Relaxed structures from a DFT study of H in place of O at the 180° domain wall on (010) in polar orthorhombic (Pca21) Hf0.5Zr0.5O2

They can include metastable forms and reference structures, such as a clean host or a free molecule. Learned potentials proposed many of the starting structures, and made any amorphous part.

The defect with the wall at one place (HHf28O111Zr28, charge +1), relaxed in r2SCAN+rVV10:
168
Lattice="5.0629 5.2509 0 -5.0629 5.2509 0 0.001 0.0001 35.2089" pbc="T T T"
O -1.216 1.372 0.221
O -3.764 6.507 0.224
O 1.299 6.507 0.224
O -1.216 6.623 0.221
Hf 0.075 2.805 1.153
Zr -2.458 5.075 1.16
Zr 2.605 5.075 1.159
Hf 0.075 8.056 1.153
O -3.112 3.272 2.107
O 1.951 3.272 2.107
O -0.571 4.558 2.135
O -0.571 9.809 2.135
O -0.557 1.934 2.882
O -3.101 5.899 2.907
O 1.962 5.9 2.907
O -0.557 7.185 2.882
Zr -2.434 7.706 3.845
Zr 2.628 7.706 3.845
Hf 0.097 0.174 3.852
Hf 0.097 5.425 3.852
O -1.165 3.862 4.822
O -3.711 4.014 4.82
O 1.351 4.014 4.82
O -1.165 9.114 4.822
O -1.159 1.233 5.231
O -1.159 6.484 5.231
O -3.706 6.644 5.233
O 1.357 6.644 5.234
Hf 0.092 2.796 6.179
Zr -2.438 5.086 6.185
Zr 2.625 5.085 6.186
Hf 0.093 8.047 6.18
O -3.132 3.296 7.168
O 1.93 3.296 7.168
O -0.589 4.538 7.195
O -0.589 9.789 7.195
O -0.578 1.919 7.897
O -3.119 5.916 7.924
O 1.944 5.915 7.926
O -0.576 7.171 7.899
Hf 0.103 0.174 8.876
Hf 0.104 5.421 8.878
Zr -2.428 7.713 8.869
Zr 2.636 7.711 8.868
O -1.159 3.855 9.866
O -3.706 4.024 9.865
O 1.357 4.023 9.868
O -1.16 9.111 9.868
O -1.143 1.229 10.27
O -1.144 6.482 10.266
O -3.691 6.654 10.266
O 1.373 6.652 10.271
Hf 0.102 2.795 11.213
Zr -2.428 5.091 11.212
Zr 2.636 5.09 11.217
Hf 0.105 8.052 11.204
O -3.128 3.301 12.216
O 1.934 3.301 12.215
O -0.581 4.539 12.231
O -0.584 9.785 12.246
O -0.572 1.92 12.948
O -0.564 7.172 12.931
O -3.113 5.916 12.955
O 1.962 5.915 12.971
Hf 0.117 0.177 13.915
Hf 0.114 5.433 13.898
Zr -2.4 7.711 13.891
Zr 2.641 7.718 13.902
O -1.143 3.871 14.887
O -3.692 4.036 14.918
O 1.358 4.023 14.909
O -1.151 9.113 14.922
O -1.125 6.469 15.304
O -3.666 6.666 15.285
O 1.383 6.662 15.304
O -1.119 1.257 15.355
Hf 0.139 2.833 16.181
Zr -2.422 5.093 16.262
Zr 2.643 5.098 16.273
Hf 0.114 8.043 16.257
O -3.127 3.303 17.269
O 1.909 3.311 17.266
O -0.603 4.457 17.304
O -0.591 9.821 17.296
H -0.584 1.91 17.93
O -0.587 7.139 17.946
O -3.185 5.946 17.96
O 1.962 5.946 17.99
Hf -4.922 5.343 19.002
Hf 0.115 5.401 18.97
Zr -2.419 7.702 18.962
Zr 2.58 7.726 19.004
O -1.133 3.808 19.915
O -3.686 4.011 19.941
O 1.386 4.028 19.931
O -1.131 9.061 19.945
O -1.148 1.211 20.212
O -1.15 6.443 20.318
O -3.699 6.637 20.326
O 1.358 6.644 20.345
Hf 0.124 2.789 21.315
Zr 2.653 5.076 21.326
Hf 0.096 8.021 21.346
Zr -2.407 5.077 21.354
O -3.102 3.268 22.253
O 1.968 3.274 22.253
O -0.554 4.546 22.277
O -0.55 9.808 22.267
O -0.602 1.901 22.979
O -3.128 5.901 23.042
O 1.93 5.895 23.033
O -0.599 7.161 23.02
Hf 0.064 0.17 24.024
Hf 0.068 5.416 24.03
Zr -2.471 7.698 24.029
Zr 2.594 7.692 24.017
O 1.283 3.871 24.933
O -1.232 3.992 24.929
O 3.83 3.996 24.929
O 1.283 9.122 24.927
O -1.202 1.255 25.371
O 1.309 1.364 25.375
O -1.204 6.502 25.383
O 1.312 6.613 25.374
Hf 0.022 2.8 26.336
Zr -2.507 5.067 26.341
Zr 2.557 5.07 26.343
Hf 0.024 8.05 26.334
O -1.857 3.262 27.26
O 0.666 4.558 27.289
O -1.857 8.514 27.259
O 0.665 9.809 27.288
O 0.667 1.925 28.039
O 0.667 7.176 28.037
O -1.854 5.897 28.064
O 3.213 5.899 28.061
Hf 0.015 0.169 29.034
Hf 0.014 5.42 29.034
Zr -2.517 7.702 29.028
Zr 2.545 7.702 29.03
O 1.269 3.861 29.97
O -1.248 4.006 29.968
O 3.815 4.007 29.968
O 1.269 9.112 29.971
O -1.239 1.379 30.392
O -3.786 6.488 30.391
O 1.277 6.488 30.39
O -1.239 6.63 30.393
Hf 0.014 2.797 31.356
Zr -2.517 5.076 31.365
Zr 2.545 5.076 31.365
Hf 0.013 8.048 31.357
O -1.854 3.27 32.297
O 0.665 4.558 32.322
O -1.854 8.521 32.297
O 0.665 9.809 32.322
O 0.679 1.932 33.072
O -1.843 5.895 33.1
O 3.22 5.895 33.1
O 0.68 7.183 33.072
Hf 0.035 0.179 34.056
Hf 0.035 5.43 34.056
Zr -2.495 7.699 34.051
Zr 2.568 7.699 34.051
O -1.189 3.881 34.982
O -3.736 3.999 34.984
O 1.327 3.999 34.984
O -1.189 9.132 34.982
